Relaxed crystal structures

Sc2ZrNi4Si4 (Immm), relaxed in r2SCAN:
{"group": "Immm", "cell": {"a": 3.821, "b": 6.41, "c": 12.604}, "sites": [["Sc", "4i", 0, 0, 0.3737], ["Zr", "2b", 0, 0.5, 0.5], ["Ni", "8l", 0, 0.197, 0.1776], ["Si", "4g", 0, 0.3064, 0], ["Si", "4j", 0.5, 0, 0.2185]]}

Sc2ZrCd2B4 (P-3m1), relaxed in r2SCAN:
{"group": "P-3m1", "cell": {"a": 3.176, "c": 14.529}, "sites": [["Zr", "1a", 0, 0, 0], ["B", "2d", "1/3", "2/3", 0.1233], ["B", "2d", "1/3", "2/3", 0.8762], ["Sc", "2c", 0, 0, 0.2387], ["Cd", "2d", "1/3", "2/3", 0.4141]]}

Sc2ZrTl2B4 (P-3m1), relaxed in r2SCAN:
{"group": "P-3m1", "cell": {"a": 3.232, "c": 14.648}, "sites": [["Zr", "1a", 0, 0, 0], ["B", "2d", "1/3", "2/3", 0.1211], ["B", "2d", "1/3", "2/3", 0.8777], ["Sc", "2c", 0, 0, 0.2325], ["Tl", "2d", "1/3", "2/3", 0.4085]]}

Sc2ZrB4Bi2 (P-3m1), relaxed in r2SCAN:
{"group": "P-3m1", "cell": {"a": 3.239, "c": 16.165}, "sites": [["Zr", "1a", 0, 0, 0], ["B", "2d", "1/3", "2/3", 0.1095], ["B", "2d", "1/3", "2/3", 0.889], ["Sc", "2c", 0, 0, 0.2122], ["Bi", "2d", "1/3", "2/3", 0.3739]]}

Sc2Zr3Pb2B8 (P-3m1), relaxed in r2SCAN:
{"group": "P-3m1", "cell": {"a": 3.2, "c": 22.671}, "sites": [["Zr", "1a", 0, 0, 0], ["B", "2d", "1/3", "2/3", 0.0778], ["B", "2d", "1/3", "2/3", 0.9221], ["Zr", "2c", 0, 0, 0.1557], ["B", "2d", "1/3", "2/3", 0.2347], ["B", "2d", "1/3", "2/3", 0.7651], ["Sc", "2c", 0, 0, 0.3083], ["Pb", "2d", "1/3", "2/3", 0.4274]]}

ScZr2HgB5 (P-3m1), relaxed in r2SCAN:
{"group": "P-3m1", "cell": {"a": 3.182, "c": 24.915}, "sites": [["B", "2d", "1/3", "2/3", 0], ["Zr", "2c", 0, 0, 0.0711], ["B", "2d", "1/3", "2/3", 0.1421], ["B", "2d", "1/3", "2/3", 0.8578], ["Zr", "2c", 0, 0, 0.2131], ["B", "2d", "1/3", "2/3", 0.285], ["B", "2d", "1/3", "2/3", 0.7146], ["Sc", "2c", 0, 0, 0.3521], ["Hg", "2d", "1/3", "2/3", 0.4489]]}

Sc2Zr3Pb2B8 (P-6m2), relaxed in r2SCAN:
{"group": "P-6m2", "cell": {"a": 3.201, "c": 22.528}, "sites": [["Zr", "1a", 0, 0, 0], ["B", "2h", "1/3", "2/3", 0.0783], ["B", "2i", "2/3", "1/3", 0.0783], ["Zr", "2g", 0, 0, 0.1567], ["B", "2h", "1/3", "2/3", 0.2361], ["B", "2i", "2/3", "1/3", 0.2364], ["Sc", "2g", 0, 0, 0.3102], ["Pb", "2h", "1/3", "2/3", 0.4274]]}

Sc2Zr3PbB8Bi (P3m1), relaxed in r2SCAN:
{"group": "P3m1", "cell": {"a": 3.205, "c": 22.948}, "sites": [["Zr", "1a", 0, 0, 0], ["B", "1b", "1/3", "2/3", 0.0768], ["B", "1c", "2/3", "1/3", 0.0768], ["B", "1b", "1/3", "2/3", 0.9232], ["B", "1c", "2/3", "1/3", 0.9231], ["Zr", "1a", 0, 0, 0.1538], ["Zr", "1a", 0, 0, 0.8462], ["B", "1b", "1/3", "2/3", 0.2317], ["B", "1c", "2/3", "1/3", 0.2319], ["B", "1b", "1/3", "2/3", 0.7685], ["B", "1c", "2/3", "1/3", 0.7679], ["Sc", "1a", 0, 0, 0.3039], ["Sc", "1a", 0, 0, 0.6965], ["Pb", "1b", "1/3", "2/3", 0.4224], ["Bi", "1b", "1/3", "2/3", 0.5816]]}

Sc4Zr7Pb2B20 (P-6m2), relaxed in r2SCAN:
{"group": "P-6m2", "cell": {"a": 3.177, "c": 43.85}, "sites": [["Zr", "1a", 0, 0, 0], ["B", "2h", "1/3", "2/3", 0.0404], ["B", "2i", "2/3", "1/3", 0.0404], ["Zr", "2g", 0, 0, 0.0808], ["B", "2h", "1/3", "2/3", 0.1215], ["B", "2i", "2/3", "1/3", 0.1215], ["Sc", "2g", 0, 0, 0.1615], ["B", "2h", "1/3", "2/3", 0.2015], ["B", "2i", "2/3", "1/3", 0.2015], ["Zr", "2g", 0, 0, 0.2423], ["B", "2h", "1/3", "2/3", 0.2824], ["B", "2i", "2/3", "1/3", 0.2824], ["Zr", "2g", 0, 0, 0.3227], ["B", "2h", "1/3", "2/3", 0.3637], ["B", "2i", "2/3", "1/3", 0.3639], ["Sc", "2g", 0, 0, 0.4019], ["Pb", "2h", "1/3", "2/3", 0.4624]]}

Sc4Zr7Pb2B20 (P-6m2), relaxed in PBEsol:
{"group": "P-6m2", "cell": {"a": 3.161, "c": 43.313}, "sites": [["Zr", "1a", 0, 0, 0], ["B", "2h", "1/3", "2/3", 0.0404], ["B", "2i", "2/3", "1/3", 0.0404], ["Zr", "2g", 0, 0, 0.0808], ["B", "2h", "1/3", "2/3", 0.1215], ["B", "2i", "2/3", "1/3", 0.1215], ["Sc", "2g", 0, 0, 0.1614], ["B", "2h", "1/3", "2/3", 0.2015], ["B", "2i", "2/3", "1/3", 0.2015], ["Zr", "2g", 0, 0, 0.2422], ["B", "2h", "1/3", "2/3", 0.2824], ["B", "2i", "2/3", "1/3", 0.2824], ["Zr", "2g", 0, 0, 0.3227], ["B", "2h", "1/3", "2/3", 0.3636], ["B", "2i", "2/3", "1/3", 0.3638], ["Sc", "2g", 0, 0, 0.4019], ["Pb", "2h", "1/3", "2/3", 0.4627]]}

Sc2Zr3HgB8Bi (P3m1), relaxed in r2SCAN:
{"group": "P3m1", "cell": {"a": 3.204, "c": 21.958}, "sites": [["Zr", "1a", 0, 0, 0], ["B", "1b", "1/3", "2/3", 0.0803], ["B", "1c", "2/3", "1/3", 0.0804], ["B", "1b", "1/3", "2/3", 0.9197], ["B", "1c", "2/3", "1/3", 0.9198], ["Zr", "1a", 0, 0, 0.1609], ["Zr", "1a", 0, 0, 0.8393], ["B", "1b", "1/3", "2/3", 0.242], ["B", "1c", "2/3", "1/3", 0.2425], ["B", "1b", "1/3", "2/3", 0.7576], ["B", "1c", "2/3", "1/3", 0.7582], ["Sc", "1a", 0, 0, 0.3167], ["Sc", "1a", 0, 0, 0.683], ["Hg", "1b", "1/3", "2/3", 0.426], ["Bi", "1c", "2/3", "1/3", 0.5643]]}

Sc5Zr10HgB28Bi (P3m1), relaxed in r2SCAN:
{"group": "P3m1", "cell": {"a": 3.172, "c": 57.55}, "sites": [["Sc", "1a", 0, 0, 0], ["Sc", "1a", 0, 0, 0.1845], ["Sc", "1a", 0, 0, 0.8155], ["Sc", "1a", 0, 0, 0.4292], ["Sc", "1a", 0, 0, 0.5706], ["Zr", "1a", 0, 0, 0.0616], ["Zr", "1a", 0, 0, 0.9384], ["Zr", "1a", 0, 0, 0.1229], ["Zr", "1a", 0, 0, 0.8771], ["Zr", "1a", 0, 0, 0.2461], ["Zr", "1a", 0, 0, 0.7539], ["Zr", "1a", 0, 0, 0.3075], ["Zr", "1a", 0, 0, 0.6924], ["Zr", "1a", 0, 0, 0.3694], ["Zr", "1a", 0, 0, 0.6306], ["B", "1b", "1/3", "2/3", 0.0305], ["B", "1c", "2/3", "1/3", 0.0305], ["B", "1b", "1/3", "2/3", 0.9695], ["B", "1c", "2/3", "1/3", 0.9695], ["B", "1b", "1/3", "2/3", 0.0923], ["B", "1c", "2/3", "1/3", 0.0923], ["B", "1b", "1/3", "2/3", 0.9077], ["B", "1c", "2/3", "1/3", 0.9077], ["B", "1b", "1/3", "2/3", 0.154], ["B", "1c", "2/3", "1/3", 0.154], ["B", "1b", "1/3", "2/3", 0.846], ["B", "1c", "2/3", "1/3", 0.846], ["B", "1b", "1/3", "2/3", 0.215], ["B", "1c", "2/3", "1/3", 0.215], ["B", "1b", "1/3", "2/3", 0.785], ["B", "1c", "2/3", "1/3", 0.785], ["B", "1b", "1/3", "2/3", 0.2768], ["B", "1c", "2/3", "1/3", 0.2768], ["B", "1b", "1/3", "2/3", 0.7232], ["B", "1c", "2/3", "1/3", 0.7232], ["B", "1b", "1/3", "2/3", 0.3384], ["B", "1c", "2/3", "1/3", 0.3385], ["B", "1b", "1/3", "2/3", 0.6615], ["B", "1c", "2/3", "1/3", 0.6616], ["B", "1b", "1/3", "2/3", 0.4004], ["B", "1c", "2/3", "1/3", 0.4005], ["B", "1b", "1/3", "2/3", 0.5994], ["B", "1c", "2/3", "1/3", 0.5996], ["Hg", "1b", "1/3", "2/3", 0.4714], ["Bi", "1c", "2/3", "1/3", 0.525]]}

Sc6Zr14CdB38Bi (P3m1), relaxed in r2SCAN:
{"group": "P3m1", "cell": {"a": 3.169, "c": 75.369}, "sites": [["Sc", "1a", 0, 0, 0.0705], ["Sc", "1a", 0, 0, 0.9296], ["Sc", "1a", 0, 0, 0.2586], ["Sc", "1a", 0, 0, 0.7415], ["Sc", "1a", 0, 0, 0.4456], ["Sc", "1a", 0, 0, 0.5545], ["Zr", "1a", 0, 0, 0.0234], ["Zr", "1a", 0, 0, 0.9766], ["Zr", "1a", 0, 0, 0.1175], ["Zr", "1a", 0, 0, 0.8825], ["Zr", "1a", 0, 0, 0.1645], ["Zr", "1a", 0, 0, 0.8355], ["Zr", "1a", 0, 0, 0.2115], ["Zr", "1a", 0, 0, 0.7885], ["Zr", "1a", 0, 0, 0.3056], ["Zr", "1a", 0, 0, 0.6945], ["Zr", "1a", 0, 0, 0.3525], ["Zr", "1a", 0, 0, 0.6475], ["Zr", "1a", 0, 0, 0.3997], ["Zr", "1a", 0, 0, 0.6003], ["B", "1b", "1/3", "2/3", 0], ["B", "1c", "2/3", "1/3", 0], ["B", "1b", "1/3", "2/3", 0.0472], ["B", "1c", "2/3", "1/3", 0.0472], ["B", "1b", "1/3", "2/3", 0.9529], ["B", "1c", "2/3", "1/3", 0.9529], ["B", "1b", "1/3", "2/3", 0.0938], ["B", "1c", "2/3", "1/3", 0.0938], ["B", "1b", "1/3", "2/3", 0.9063], ["B", "1c", "2/3", "1/3", 0.9063], ["B", "1b", "1/3", "2/3", 0.141], ["B", "1c", "2/3", "1/3", 0.141], ["B", "1b", "1/3", "2/3", 0.8591], ["B", "1c", "2/3", "1/3", 0.8591], ["B", "1b", "1/3", "2/3", 0.1881], ["B", "1c", "2/3", "1/3", 0.1881], ["B", "1b", "1/3", "2/3", 0.812], ["B", "1c", "2/3", "1/3", 0.812], ["B", "1b", "1/3", "2/3", 0.2353], ["B", "1c", "2/3", "1/3", 0.2352], ["B", "1b", "1/3", "2/3", 0.7648], ["B", "1c", "2/3", "1/3", 0.7648], ["B", "1b", "1/3", "2/3", 0.2818], ["B", "1c", "2/3", "1/3", 0.2818], ["B", "1b", "1/3", "2/3", 0.7182], ["B", "1c", "2/3", "1/3", 0.7182], ["B", "1b", "1/3", "2/3", 0.329], ["B", "1c", "2/3", "1/3", 0.329], ["B", "1b", "1/3", "2/3", 0.671], ["B", "1c", "2/3", "1/3", 0.671], ["B", "1b", "1/3", "2/3", 0.3761], ["B", "1c", "2/3", "1/3", 0.3761], ["B", "1b", "1/3", "2/3", 0.6239], ["B", "1c", "2/3", "1/3", 0.6239], ["B", "1b", "1/3", "2/3", 0.4235], ["B", "1c", "2/3", "1/3", 0.4235], ["B", "1b", "1/3", "2/3", 0.5765], ["B", "1c", "2/3", "1/3", 0.5766], ["Cd", "1b", "1/3", "2/3", 0.4791], ["Bi", "1c", "2/3", "1/3", 0.5196]]}

Sc5Zr11HgB30Bi (P3m1), relaxed in r2SCAN:
{"group": "P3m1", "cell": {"a": 3.172, "c": 61.039}, "sites": [["Sc", "1a", 0, 0, 0.0287], ["Sc", "1a", 0, 0, 0.2026], ["Sc", "1a", 0, 0, 0.4334], ["Sc", "1a", 0, 0, 0.5658], ["Sc", "1a", 0, 0, 0.7966], ["Zr", "1a", 0, 0, 0.0867], ["Zr", "1a", 0, 0, 0.1445], ["Zr", "1a", 0, 0, 0.2607], ["Zr", "1a", 0, 0, 0.3186], ["Zr", "1a", 0, 0, 0.3769], ["Zr", "1a", 0, 0, 0.6223], ["Zr", "1a", 0, 0, 0.6806], ["Zr", "1a", 0, 0, 0.7386], ["Zr", "1a", 0, 0, 0.8546], ["Zr", "1a", 0, 0, 0.9126], ["Zr", "1a", 0, 0, 0.9706], ["B", "1b", "1/3", "2/3", -0.0001], ["B", "1c", "2/3", "1/3", -0.0001], ["B", "1b", "1/3", "2/3", 0.0574], ["B", "1c", "2/3", "1/3", 0.0574], ["B", "1b", "1/3", "2/3", 0.1156], ["B", "1c", "2/3", "1/3", 0.1156], ["B", "1b", "1/3", "2/3", 0.1739], ["B", "1c", "2/3", "1/3", 0.1739], ["B", "1b", "1/3", "2/3", 0.2314], ["B", "1c", "2/3", "1/3", 0.2314], ["B", "1b", "1/3", "2/3", 0.2896], ["B", "1c", "2/3", "1/3", 0.2896], ["B", "1b", "1/3", "2/3", 0.3477], ["B", "1c", "2/3", "1/3", 0.3478], ["B", "1b", "1/3", "2/3", 0.4062], ["B", "1c", "2/3", "1/3", 0.4064], ["B", "1b", "1/3", "2/3", 0.5931], ["B", "1c", "2/3", "1/3", 0.5928], ["B", "1b", "1/3", "2/3", 0.6515], ["B", "1c", "2/3", "1/3", 0.6514], ["B", "1b", "1/3", "2/3", 0.7096], ["B", "1c", "2/3", "1/3", 0.7096], ["B", "1b", "1/3", "2/3", 0.7678], ["B", "1c", "2/3", "1/3", 0.7678], ["B", "1b", "1/3", "2/3", 0.8253], ["B", "1c", "2/3", "1/3", 0.8253], ["B", "1b", "1/3", "2/3", 0.8836], ["B", "1c", "2/3", "1/3", 0.8836], ["B", "1b", "1/3", "2/3", 0.9417], ["B", "1c", "2/3", "1/3", 0.9417], ["Hg", "1b", "1/3", "2/3", 0.4729], ["Bi", "1b", "1/3", "2/3", 0.5235]]}

ScZr2B6 (R-3m), relaxed in r2SCAN:
{"group": "R-3m", "cell": {"a": 5.472, "c": 10.626}, "sites": [["Sc", "3a", 0, 0, 0], ["Zr", "6c", 0, 0, 0.3343], ["B", "18g", 0.334, 0, 0.5]]}

Sc7Zr11HgB34Bi (P3m1), relaxed in PBEsol:
{"group": "P3m1", "cell": {"a": 3.154, "c": 67.264}, "sites": [["Sc", "1a", 0, 0, 0.0379], ["Sc", "1a", 0, 0, 0.1927], ["Sc", "1a", 0, 0, 0.3488], ["Sc", "1a", 0, 0, 0.4525], ["Sc", "1a", 0, 0, 0.6086], ["Sc", "1a", 0, 0, 0.7645], ["Sc", "1a", 0, 0, 0.9193], ["Zr", "1a", 0, 0, 0.0887], ["Zr", "1a", 0, 0, 0.1407], ["Zr", "1a", 0, 0, 0.2447], ["Zr", "1a", 0, 0, 0.2967], ["Zr", "1a", 0, 0, 0.4006], ["Zr", "1a", 0, 0, 0.5047], ["Zr", "1a", 0, 0, 0.5566], ["Zr", "1a", 0, 0, 0.6606], ["Zr", "1a", 0, 0, 0.7125], ["Zr", "1a", 0, 0, 0.8166], ["Zr", "1a", 0, 0, 0.8686], ["B", "1b", "1/3", "2/3", 0.0624], ["B", "1c", "2/3", "1/3", 0.0622], ["B", "1b", "1/3", "2/3", 0.1148], ["B", "1c", "2/3", "1/3", 0.1147], ["B", "1b", "1/3", "2/3", 0.1669], ["B", "1c", "2/3", "1/3", 0.1669], ["B", "1b", "1/3", "2/3", 0.2185], ["B", "1c", "2/3", "1/3", 0.2185], ["B", "1b", "1/3", "2/3", 0.2707], ["B", "1c", "2/3", "1/3", 0.2707], ["B", "1b", "1/3", "2/3", 0.3229], ["B", "1c", "2/3", "1/3", 0.3229], ["B", "1b", "1/3", "2/3", 0.3745], ["B", "1c", "2/3", "1/3", 0.3745], ["B", "1b", "1/3", "2/3", 0.4268], ["B", "1c", "2/3", "1/3", 0.4268], ["B", "1b", "1/3", "2/3", 0.4784], ["B", "1c", "2/3", "1/3", 0.4784], ["B", "1b", "1/3", "2/3", 0.5306], ["B", "1c", "2/3", "1/3", 0.5306], ["B", "1b", "1/3", "2/3", 0.5828], ["B", "1c", "2/3", "1/3", 0.5828], ["B", "1b", "1/3", "2/3", 0.6344], ["B", "1c", "2/3", "1/3", 0.6344], ["B", "1b", "1/3", "2/3", 0.6866], ["B", "1c", "2/3", "1/3", 0.6866], ["B", "1b", "1/3", "2/3", 0.7388], ["B", "1c", "2/3", "1/3", 0.7388], ["B", "1b", "1/3", "2/3", 0.7903], ["B", "1c", "2/3", "1/3", 0.7903], ["B", "1b", "1/3", "2/3", 0.8425], ["B", "1c", "2/3", "1/3", 0.8425], ["B", "1b", "1/3", "2/3", 0.8949], ["B", "1c", "2/3", "1/3", 0.895], ["Hg", "1b", "1/3", "2/3", 0.9548], ["Bi", "1b", "1/3", "2/3", -0.0002]]}

Sc7Zr11HgB34Bi (P3m1), relaxed in r2SCAN:
{"group": "P3m1", "cell": {"a": 3.169, "c": 68.085}, "sites": [["Sc", "1a", 0, 0, 0.0379], ["Sc", "1a", 0, 0, 0.1927], ["Sc", "1a", 0, 0, 0.3488], ["Sc", "1a", 0, 0, 0.4526], ["Sc", "1a", 0, 0, 0.6087], ["Sc", "1a", 0, 0, 0.7647], ["Sc", "1a", 0, 0, 0.9193], ["Zr", "1a", 0, 0, 0.0886], ["Zr", "1a", 0, 0, 0.1406], ["Zr", "1a", 0, 0, 0.2447], ["Zr", "1a", 0, 0, 0.2966], ["Zr", "1a", 0, 0, 0.4007], ["Zr", "1a", 0, 0, 0.5048], ["Zr", "1a", 0, 0, 0.5566], ["Zr", "1a", 0, 0, 0.6608], ["Zr", "1a", 0, 0, 0.7126], ["Zr", "1a", 0, 0, 0.8167], ["Zr", "1a", 0, 0, 0.8687], ["B", "1b", "1/3", "2/3", 0.0623], ["B", "1c", "2/3", "1/3", 0.0621], ["B", "1b", "1/3", "2/3", 0.1147], ["B", "1c", "2/3", "1/3", 0.1146], ["B", "1b", "1/3", "2/3", 0.1669], ["B", "1c", "2/3", "1/3", 0.1668], ["B", "1b", "1/3", "2/3", 0.2184], ["B", "1c", "2/3", "1/3", 0.2184], ["B", "1b", "1/3", "2/3", 0.2707], ["B", "1c", "2/3", "1/3", 0.2707], ["B", "1b", "1/3", "2/3", 0.3229], ["B", "1c", "2/3", "1/3", 0.3229], ["B", "1b", "1/3", "2/3", 0.3745], ["B", "1c", "2/3", "1/3", 0.3745], ["B", "1b", "1/3", "2/3", 0.4269], ["B", "1c", "2/3", "1/3", 0.4269], ["B", "1b", "1/3", "2/3", 0.4785], ["B", "1c", "2/3", "1/3", 0.4785], ["B", "1b", "1/3", "2/3", 0.5307], ["B", "1c", "2/3", "1/3", 0.5307], ["B", "1b", "1/3", "2/3", 0.5829], ["B", "1c", "2/3", "1/3", 0.5829], ["B", "1b", "1/3", "2/3", 0.6345], ["B", "1c", "2/3", "1/3", 0.6345], ["B", "1b", "1/3", "2/3", 0.6867], ["B", "1c", "2/3", "1/3", 0.6867], ["B", "1b", "1/3", "2/3", 0.7389], ["B", "1c", "2/3", "1/3", 0.7389], ["B", "1b", "1/3", "2/3", 0.7905], ["B", "1c", "2/3", "1/3", 0.7905], ["B", "1b", "1/3", "2/3", 0.8426], ["B", "1c", "2/3", "1/3", 0.8427], ["B", "1b", "1/3", "2/3", 0.895], ["B", "1c", "2/3", "1/3", 0.8952], ["Hg", "1b", "1/3", "2/3", 0.9548], ["Bi", "1b", "1/3", "2/3", 0]]}
